Relaxed surfaces of BaMoO4 (I41/a)

Miller indices refer to the conventional cell with roughly a = 5.6 Å, c = 12.8 Å. A slab's termination, or an adsorbate's site, needn't be the most stable one. Unless it was free, the lattice is the bulk crystal's, which may come from another functional.

A (213) slab (10 Ba, 10 Mo and 40 O atoms), relaxed in r2SCAN:
60
Lattice="7.5171 0 0 2.0968 12.3783 0 0 0 29.6095" pbc="T T F"
O 3.353 9.672 8
Mo 3.677 9.771 9.671
O 4.684 11.255 9.966
O 1.571 4.63 10.169
O 4.61 8.371 10.202
Ba 7.311 11.43 10.381
O 2.09 9.924 10.546
O 6.911 2.428 10.561
O 4.242 1.487 10.757
O 4.815 4.36 10.899
Ba 1.622 1.163 11.007
Mo 5.372 2.765 11.33
Mo 1.692 4.828 11.858
Ba 5.309 6.685 12.125
O 6.834 0.025 12.257
O 2.739 6.233 12.271
O 2.21 3.249 12.545
O 7.594 5.242 12.522
O 6.96 10.148 12.624
Ba 1.698 8.639 12.937
O 4.885 12.061 13.028
O 5.499 2.695 13.111
O 4.307 9.206 13.082
Mo 5.45 10.464 13.539
Mo 7.022 0.027 14.023
O 6.887 7.8 14.312
O 0.632 1.328 14.419
O 2.263 10.824 14.475
Ba 3.32 1.961 14.688
O 4.91 5.621 14.724
O 5.496 0.257 14.886
Ba 7.085 3.917 14.921
O 2.723 7.432 15.134
O 2.256 4.55 15.191
O 5.615 10.456 15.297
Mo 3.383 5.85 15.586
Mo 7.052 7.791 16.071
O 4.907 3.183 16.498
O 8.195 9.05 16.527
O 7.618 6.195 16.581
Ba 3.287 9.617 16.672
O 5.543 8.108 16.986
O 2.811 0.635 17.087
O 0.679 2.629 17.065
O 2.246 12.023 17.338
O 3.572 5.853 17.353
Ba 7.194 11.571 17.484
Mo 1.197 1.049 17.751
Mo 5.034 3.113 18.279
Ba 1.267 4.715 18.602
O 5.59 1.518 18.71
O 6.164 4.391 18.853
O 3.495 3.449 19.048
O 2.895 8.332 19.063
Ba 5.191 6.826 19.229
O 1.318 1.247 19.44
O 7.893 9.884 19.407
O 7.819 7.001 19.643
Mo 8.826 8.485 19.939
O 1.632 8.584 21.61

A (123) slab (10 Ba, 10 Mo and 40 O atoms), relaxed in r2SCAN:
60
Lattice="7.5171 0 0 -2.0968 12.3783 0 0 0 28.5679" pbc="T T F"
O 1.412 3.356 7.783
O 2.574 1.072 9.071
Mo 1.497 2.508 9.254
O 3.168 8.499 9.258
O -0.139 1.961 9.782
Ba 5.102 0.692 10.043
O -0.963 8.65 10.081
O 4.397 10.885 10.25
Ba -0.566 11.259 10.411
O 2.051 3.599 10.564
Mo 3.351 9.458 10.653
O 1.24 7.049 10.891
O 1.808 10.281 11.095
Mo -0.387 7.53 11.298
O 6.104 6.051 11.403
Ba 3.393 5.739 11.585
O 3.161 0.742 11.802
O 3.964 8.433 11.979
Ba -0.312 3.676 12.289
O 6.355 0.96 12.38
O 4.451 3.146 12.659
O -0.369 8.441 12.843
O -1.056 11.66 13.04
Mo 3.348 1.845 13.166
O 1.159 5.657 13.43
O 1.766 2.508 13.629
Mo 4.917 12.285 13.645
O 3.857 10.895 13.892
Ba 1.21 10.411 14.023
O 4.347 5.686 14.101
O 3.962 0.815 14.466
Ba 5.002 8.468 14.545
O 2.355 7.985 14.676
O 6.543 3.993 14.939
Mo 1.295 6.594 14.923
O 7.15 0.844 15.138
Mo 4.961 4.656 15.402
O -0.249 7.219 15.528
O -0.936 10.438 15.725
O 3.858 3.355 15.909
O 1.954 5.541 16.187
Ba 1.104 2.825 16.279
O 2.248 10.446 16.589
O 5.147 5.759 16.766
Ba 4.916 0.762 16.983
O 2.205 0.45 17.165
Mo -0.918 11.349 17.27
O 4.404 8.598 17.473
O 4.972 11.83 17.677
Mo 2.861 9.421 17.915
O 6.258 2.901 18.004
Ba -0.739 7.62 18.157
O 1.815 7.994 18.317
Ba 3.207 5.809 18.525
O -0.342 10.229 18.487
O 0.93 4.54 18.785
Mo 6.812 3.993 19.313
O 3.044 10.38 19.31
O 5.735 5.429 19.497
O 6.897 3.145 20.785

A (110) slab (6 Ba, 6 Mo and 24 O atoms), relaxed in r2SCAN:
36
Lattice="7.5171 0 0 -3.3235 6.7425 0 0 0 28.5279" pbc="T T F"
O -2.696 5.778 8.016
O 0.185 1.685 8.849
Mo -3.284 6.726 9.313
Ba 2.009 3.539 9.402
O 2.542 6.143 9.683
O 4.589 3.406 10.018
O -0.154 4.149 10.749
O -2.194 6.514 10.734
Ba 3.789 0.038 11.336
Mo 5.819 3.392 11.265
O 6.026 1.688 11.712
O 2.556 2.435 11.852
O 5.236 4.231 12.716
O 1.968 5.075 12.8
Ba -3.286 6.738 13.234
Mo 2.052 3.368 13.275
O 0.485 2.733 13.777
O 2.705 0.161 13.872
O 3.151 3.211 14.656
O 5.371 0.639 14.751
Mo 3.804 0.003 15.253
Ba 5.817 3.376 15.294
O 0.564 5.039 15.728
O -2.704 5.882 15.812
O 3.3 0.937 16.675
O -0.171 1.683 16.816
Ba 2.066 3.333 17.192
Mo -3.287 6.722 17.263
O 4.726 3.6 17.794
O 2.686 5.964 17.779
O -2.057 6.708 18.51
O -0.01 3.971 18.845
Ba 0.523 6.575 19.126
Mo 5.816 3.387 19.215
O 5.671 1.686 19.678
O 5.228 4.336 20.512
